Relaxed structures: Fd-3m ZnGa2O4(100) on Pm-3m SrZrO3(100)

1 cell of ZnGa2O4(100) on 2 of SrZrO3(100), with [01-1] along [011]; the film is strained by −0.5% and −0.5% in the plane and +0.7% along its normal. The learned potential PET-MAD placed the film on the substrate, for up to three pairs of terminations. DFT then relaxed up to 6 Å on each side of the interface, with the rest of the substrate held and the rest of the film rigid, and the same atoms of each slab alone.

The interface (18 Ga, 66 O, 10 Sr, 9 Zn and 10 Zr atoms), relaxed in r2SCAN+rVV10:
113
Lattice="4.1398 4.1398 0 -4.1398 4.1398 0 0 0 53.76" pbc="T T F"
O 2.052 2.053 7.136
O 2.052 6.193 7.136
Sr -4.128 4.151 7.447
Sr 0.012 4.151 7.447
O -0.002 2.063 9.219
Zr 2.069 2.069 9.162
O -2.073 4.137 9.218
O 2.067 4.137 9.218
O -0.002 6.203 9.219
Zr 2.069 6.209 9.162
O 2.069 2.069 11.293
O 2.069 6.209 11.293
Sr 0 4.137 11.354
Sr 0 8.277 11.354
Zr -2.07 2.07 13.349
O 0 2.07 13.349
Zr 2.07 2.07 13.349
O -2.07 4.14 13.349
O 2.07 4.14 13.349
O 0 6.21 13.349
Sr 0 0 15.419
O -2.07 2.07 15.419
O 2.07 2.07 15.419
Sr 0 4.14 15.419
Zr -2.07 2.07 17.489
O 0 2.07 17.489
Zr 2.07 2.07 17.489
O -2.07 4.14 17.489
O 2.07 4.14 17.489
O 0 6.21 17.489
Sr 0 0 19.559
O -2.07 2.07 19.559
O 2.07 2.07 19.559
Sr 0 4.14 19.559
O -1.643 4.151 21.405
Zr -2.054 6.173 21.629
Zr 2.046 6.229 21.605
O -0.008 6.648 21.582
O -0.003 1.72 21.668
O 1.705 4.149 21.738
Sr 0.016 0.017 23.647
O -2.115 2.559 23.637
Sr -0.105 4.007 23.611
O -1.986 5.777 23.711
O 1.978 4.168 25.006
O 0.018 2.085 25.46
Zr 1.965 6.044 25.567
O 0.036 6.617 25.634
Zr -1.99 6.247 25.727
O -1.455 4.298 26.352
Ga -0.343 3.139 27.322
O 1.462 3.075 27.519
O -1.627 1.817 27.567
Zn 2.38 4.367 28.598
O -0.736 3.514 29.385
O -2.635 5.21 29.573
Ga -2.688 3.324 29.665
O -0.56 7.37 29.663
Ga -0.777 5.413 29.763
O 1.212 5.514 29.781
Zn 0.377 2.302 30.556
O -2.839 3.245 31.638
Ga 1.374 5.412 31.728
O -0.612 5.538 31.685
Ga -0.674 7.522 31.708
O -0.771 1.206 31.79
O 1.476 3.438 31.795
Zn -1.74 4.383 32.779
O 3.364 3.452 33.697
O 1.471 5.336 33.697
Ga -0.688 1.289 33.799
Ga 1.382 3.359 33.799
O 1.295 1.383 33.902
O -0.599 3.267 33.902
Zn 0.347 6.464 34.847
O -0.594 1.378 35.793
O 1.29 3.27 35.792
Ga -0.687 3.358 35.894
Ga -2.757 5.429 35.895
O -2.664 3.447 35.996
O -0.78 5.34 35.996
Zn 2.416 4.394 36.941
O -0.776 3.452 37.887
O -2.669 5.336 37.887
Ga -2.757 3.359 37.989
Ga -0.688 5.429 37.989
O 1.295 5.523 38.092
O -0.598 7.407 38.091
Zn 0.347 2.324 39.037
O -2.85 3.27 39.981
O -0.594 5.518 39.982
Ga 1.383 5.428 40.084
Ga -0.687 7.498 40.084
O -0.78 1.2 40.186
O 1.476 3.447 40.186
Zn -1.732 4.405 41.099
O 3.364 3.453 42.085
O 1.472 5.332 42.082
Ga -0.696 1.304 42.167
O -0.577 3.29 42.222
Ga 1.404 3.35 42.187
O 1.28 1.377 42.251
Zn 0.299 6.408 43.227
O -0.589 1.458 44.142
O 1.275 3.246 44.236
Ga -0.683 3.438 44.155
Ga -2.789 5.38 44.221
O -2.631 3.402 44.408
O -0.891 5.315 44.374
Zn 2.435 4.459 45.471
Ga 0.676 6.867 46.166
O 4.009 4.204 46.487
O 1.166 5.285 46.545

The strained slab of Fd-3m ZnGa2O4(100) alone (18 Ga, 36 O and 9 Zn atoms), relaxed in r2SCAN+rVV10:
63
Lattice="4.1398 4.1398 0 -4.1398 4.1398 0 0 0 33.6" pbc="T T F"
O -0.644 1.249 7.208
O 0.619 4.324 7.298
Ga -0.165 2.83 7.603
Zn 2.218 4.563 8.276
O -0.992 3.502 9.357
O -2.728 5.419 9.38
Ga -0.826 5.478 9.519
O -0.759 7.492 9.518
Ga -2.938 3.545 9.601
O 1.113 5.703 9.616
Zn 0.221 2.368 10.522
O -3.048 3.396 11.533
O -0.761 5.62 11.495
Ga 3.25 3.453 11.558
Ga 1.215 5.547 11.579
O -0.953 1.296 11.673
O 1.292 3.554 11.668
Zn -1.888 4.51 12.643
O 3.187 3.553 13.563
O 1.293 5.437 13.563
Ga -0.865 1.39 13.666
Ga 1.205 3.46 13.666
O 1.117 1.484 13.769
O -0.776 3.367 13.768
Zn 0.17 6.565 14.713
O -0.771 1.479 15.659
O 1.112 3.371 15.658
Ga 1.206 1.389 15.761
Ga -0.865 3.459 15.761
O -2.841 3.548 15.863
O -0.958 5.441 15.863
Zn 2.238 4.495 16.808
O 1.293 1.297 17.753
O -0.953 3.553 17.753
Ga -2.935 3.46 17.855
Ga -0.865 5.53 17.856
O 3.364 3.367 17.958
O 1.118 5.624 17.959
Zn 0.17 2.425 18.903
O -3.028 3.371 19.848
O -0.771 5.618 19.849
Ga 3.275 3.459 19.951
Ga 1.206 5.529 19.951
O -0.958 1.301 20.053
O 1.298 3.548 20.053
Zn -1.909 4.506 20.966
O 1.294 5.432 21.948
Ga -0.874 1.405 22.034
O 3.186 3.553 21.952
O 1.103 1.477 22.118
O -0.754 3.391 22.089
Ga 1.226 3.451 22.054
Zn 0.121 6.509 23.093
O -0.766 1.558 24.009
Ga -0.861 3.539 24.022
Ga 1.173 1.34 24.088
O 1.098 3.346 24.103
O -1.068 5.415 24.24
O -2.808 3.503 24.275
Zn 2.258 4.56 25.337
Ga 0.498 6.967 26.032
O 3.831 4.304 26.353
O 0.989 5.386 26.412

The interface (18 Ga, 66 O, 10 Sr, 9 Zn and 10 Zr atoms), relaxed in r2SCAN+rVV10:
113
Lattice="4.1398 4.1398 0 -4.1398 4.1398 0 0 0 53.76" pbc="T T F"
O 0.002 2.064 7.331
O -2.064 4.136 7.33
O 2.075 4.136 7.33
Zr -2.072 6.205 7.317
O 0.002 6.204 7.331
Zr 2.068 6.205 7.317
Sr -0.008 4.134 9.151
Sr 4.132 4.134 9.151
O -2.065 2.068 9.271
O -2.065 6.208 9.271
Zr -2.069 2.069 11.362
O 0.004 2.07 11.357
O -2.056 4.139 11.359
O 2.084 4.139 11.359
Zr -2.069 6.209 11.362
O 0.004 6.21 11.357
Sr 0 0 13.408
O -2.07 2.07 13.408
O 2.07 2.07 13.408
Sr 0 4.14 13.408
Zr -2.07 2.07 15.478
O 0 2.07 15.478
Zr 2.07 2.07 15.478
O -2.07 4.14 15.478
O 2.07 4.14 15.478
O 0 6.21 15.478
Sr 0 0 17.548
O -2.07 2.07 17.548
O 2.07 2.07 17.548
Sr 0 4.14 17.548
Zr -2.07 2.07 19.618
O 0 2.07 19.618
Zr 2.07 2.07 19.618
O -2.07 4.14 19.618
O 2.07 4.14 19.618
O 0 6.21 19.618
Sr -4.032 4.115 21.619
Sr -0.001 4.257 21.633
O -1.933 5.989 21.696
O 1.841 6.323 21.684
O 0.01 2.499 23.435
O 2.469 4.126 23.439
Zr 1.999 2.101 23.693
Zr 2.08 6.148 23.8
O -2.386 4.174 23.952
O -0.029 5.912 23.997
Sr -0.128 8.108 25.582
O -1.537 1.818 25.699
Sr -0.253 4 25.687
O 1.73 2.634 25.865
O -2.411 4.247 27.244
O -0.104 6.075 27.325
Ga -1.883 5.934 27.387
Zn 0.962 7.157 28.394
O 1.792 2.203 29.284
O -0.017 3.951 29.452
Ga -0.148 2.086 29.633
Ga 1.846 4.135 29.638
O 3.832 4.263 29.585
O 2.03 6.082 29.643
Zn -1.175 5.146 30.436
O -0.244 1.948 31.564
Ga 3.985 4.112 31.591
O 2.008 4.219 31.565
Ga 1.906 6.211 31.623
O -2.318 4.05 31.681
O -0.08 6.283 31.681
Zn 0.868 3.098 32.681
O 1.814 6.297 33.59
O -0.079 8.181 33.59
Ga -2.238 4.134 33.693
Ga -0.167 6.204 33.692
O -0.255 4.228 33.795
O -2.148 6.112 33.795
Zn 2.937 5.169 34.74
O -2.144 4.223 35.686
O -0.26 6.115 35.685
Ga 1.903 2.064 35.787
Ga -0.167 4.134 35.788
O -0.074 2.153 35.889
O 1.81 4.045 35.889
Zn 0.866 7.239 36.835
O 1.814 2.157 37.78
O -0.079 4.041 37.78
Ga -0.168 2.064 37.882
Ga 1.902 4.134 37.882
O 3.885 4.228 37.985
O 1.992 6.112 37.985
Zn -1.202 5.169 38.93
O -0.26 1.976 39.875
O 1.996 4.223 39.876
Ga 3.973 4.134 39.977
Ga 1.903 6.204 39.977
O -2.33 4.045 40.079
O -0.074 6.292 40.079
Zn 0.858 3.11 40.992
O 1.814 6.298 41.978
O -0.078 8.177 41.975
Ga -2.246 4.149 42.061
O -0.27 4.221 42.144
O -2.126 6.135 42.115
Ga -0.146 6.195 42.081
Zn 2.889 5.113 43.12
Ga 1.907 2.144 44.048
O -2.138 4.303 44.035
Ga -0.199 4.085 44.114
O -0.275 6.091 44.13
O -0.041 2.107 44.301
O 1.699 4.02 44.267
Zn 0.886 7.304 45.364
Ga -0.874 1.432 46.059
O -1.681 2.909 46.38
O 3.756 3.99 46.438

The interface (18 Ga, 66 O, 10 Sr, 9 Zn and 10 Zr atoms), relaxed in r2SCAN+rVV10:
113
Lattice="4.1398 4.1398 0 -4.1398 4.1398 0 0 0 53.76" pbc="T T F"
O 2.052 2.053 6.929
O 2.052 6.193 6.929
Sr -4.128 4.151 7.24
Sr 0.012 4.151 7.24
O -0.002 2.063 9.011
Zr 2.069 2.069 8.954
O -2.073 4.137 9.011
O 2.067 4.137 9.011
O -0.002 6.203 9.011
Zr 2.069 6.209 8.954
O 2.069 2.069 11.086
Sr 0 4.137 11.146
O 2.069 6.209 11.086
Sr 0 8.277 11.146
Zr -2.07 2.07 13.141
O 0 2.07 13.141
Zr 2.07 2.07 13.141
O -2.07 4.14 13.141
O 2.07 4.14 13.141
O 0 6.21 13.141
Sr 0 0 15.211
O -2.07 2.07 15.211
O 2.07 2.07 15.211
Sr 0 4.14 15.211
Zr -2.07 2.07 17.281
O 0 2.07 17.281
Zr 2.07 2.07 17.281
O -2.07 4.14 17.281
O 2.07 4.14 17.281
O 0 6.21 17.281
Sr 0 0 19.351
O -2.07 2.07 19.351
O 2.07 2.07 19.351
Sr 0 4.14 19.351
O -0.002 2.521 21.243
Zr -2.05 2.077 21.407
Zr 2.054 2.069 21.399
O -2.504 4.134 21.391
O 2.493 4.135 21.422
O -0.001 5.807 21.547
O 1.68 2.029 23.447
Sr -0.001 0.086 23.493
O -1.694 2.087 23.467
Sr 0.012 4.042 23.477
O 0.015 6.319 25.102
O 1.952 4.129 25.216
O -1.906 4.119 25.314
Zr -1.972 6.191 25.407
Zr 2.001 6.189 25.446
O 0.007 1.839 25.764
Ga 0.039 2.073 27.584
O 1.858 2.255 27.562
O -1.808 2.019 27.72
Zn 2.758 2.966 28.977
Ga -2.1 2.281 29.562
O -0.028 2.359 29.605
O -1.916 4.185 29.737
O 1.91 4.414 29.909
O 0.083 6.262 29.853
Ga -0.075 4.264 29.994
Zn 1.089 1.2 30.799
O -2.143 2.176 31.741
O 0.116 4.441 31.875
Ga 2.11 4.378 31.884
Ga 0.059 6.436 31.887
O -0.06 0.125 31.966
O 2.204 2.38 31.959
Zn -1.052 3.273 32.93
O 2.191 4.261 33.863
O -0.055 6.518 33.863
Ga 0.032 0.215 33.965
Ga 2.103 2.285 33.965
O 0.122 2.192 34.067
O -2.125 4.449 34.068
Zn 1.067 5.39 35.013
O 0.126 0.304 35.958
O 2.01 2.196 35.957
Ga 0.033 2.284 36.06
Ga -2.037 4.354 36.06
O -1.944 2.373 36.162
O -0.06 4.266 36.162
Zn 3.136 3.32 37.107
O -0.055 2.378 38.053
O -1.949 4.261 38.053
Ga -2.037 2.285 38.154
Ga 0.032 4.355 38.155
O 2.015 4.449 38.258
O 0.122 6.332 38.257
Zn 1.067 1.25 39.202
O -2.13 2.196 40.147
O 0.126 4.443 40.148
Ga 0.033 6.424 40.25
Ga 2.103 4.354 40.25
O -0.06 0.126 40.352
O 2.196 2.373 40.352
Zn -1.059 3.376 41.286
O 2.191 4.244 42.247
O -0.064 6.517 42.243
Ga 0.05 0.213 42.339
O 0.14 2.22 42.336
Ga 2.12 2.265 42.337
O -2.142 4.476 42.491
Zn 0.97 5.312 43.376
Ga -0.047 2.397 44.215
O 0.067 0.416 44.305
O 1.942 2.258 44.44
O -1.961 2.308 44.46
O -0.164 4.237 44.541
Ga -2.089 4.404 44.672
Zn 2.794 3.718 45.394
Ga 1.908 6.34 46.394
O -2.481 3.924 46.477
O 2.268 4.722 46.865

The strained slab of Fd-3m ZnGa2O4(100) alone (18 Ga, 36 O and 9 Zn atoms), relaxed in r2SCAN+rVV10:
63
Lattice="4.1398 4.1398 0 -4.1398 4.1398 0 0 0 33.6" pbc="T T F"
O 1.727 2.377 7.05
O -1.64 1.862 7.43
Ga 0.089 2.08 7.498
Zn 2.71 2.92 8.526
Ga -2.102 2.216 9.24
O -0.002 2.341 9.438
O -1.927 4.142 9.382
O 0.048 6.244 9.486
O 1.897 4.364 9.602
Ga -0.089 4.253 9.701
Zn 1.126 1.137 10.531
O 1.973 6.293 11.419
Ga 2.097 4.349 11.569
O 0.093 4.436 11.576
Ga 0.043 6.419 11.576
O -0.07 0.097 11.668
O 2.201 2.352 11.667
Zn -1.067 3.243 12.622
O 2.181 4.24 13.558
O -0.065 6.496 13.558
Ga 0.023 0.193 13.661
Ga 2.093 2.263 13.66
O 0.112 2.171 13.763
O -2.134 4.427 13.764
Zn 1.058 5.368 14.708
O 0.117 0.282 15.654
O 2 2.174 15.653
Ga 0.024 2.262 15.755
Ga -2.046 4.332 15.756
O -1.953 2.351 15.858
O -0.07 4.244 15.858
Zn 3.127 3.298 16.803
O -0.065 2.356 17.748
O -1.958 4.24 17.748
Ga -2.047 2.263 17.85
Ga 0.023 4.333 17.851
O 2.006 4.427 17.953
O 0.112 6.31 17.953
Zn 1.058 1.228 18.898
O -2.14 2.174 19.843
O 0.117 4.422 19.844
Ga 2.094 4.332 19.946
Ga 0.023 6.402 19.945
O -0.07 0.104 20.048
O 2.186 2.351 20.048
Zn -1.069 3.354 20.981
O 2.181 4.222 21.942
O -0.074 6.495 21.939
Ga 0.041 0.191 22.034
O 0.13 2.198 22.032
Ga 2.111 2.243 22.032
O -2.152 4.454 22.187
Zn 0.96 5.29 23.072
Ga -0.057 2.375 23.911
O 0.058 0.394 24
O 1.932 2.236 24.135
O -1.97 2.286 24.156
O -0.173 4.215 24.237
Ga -2.099 4.383 24.367
Zn 2.784 3.696 25.09
Ga 1.898 6.319 26.09
O -2.491 3.903 26.173
O 2.258 4.7 26.56
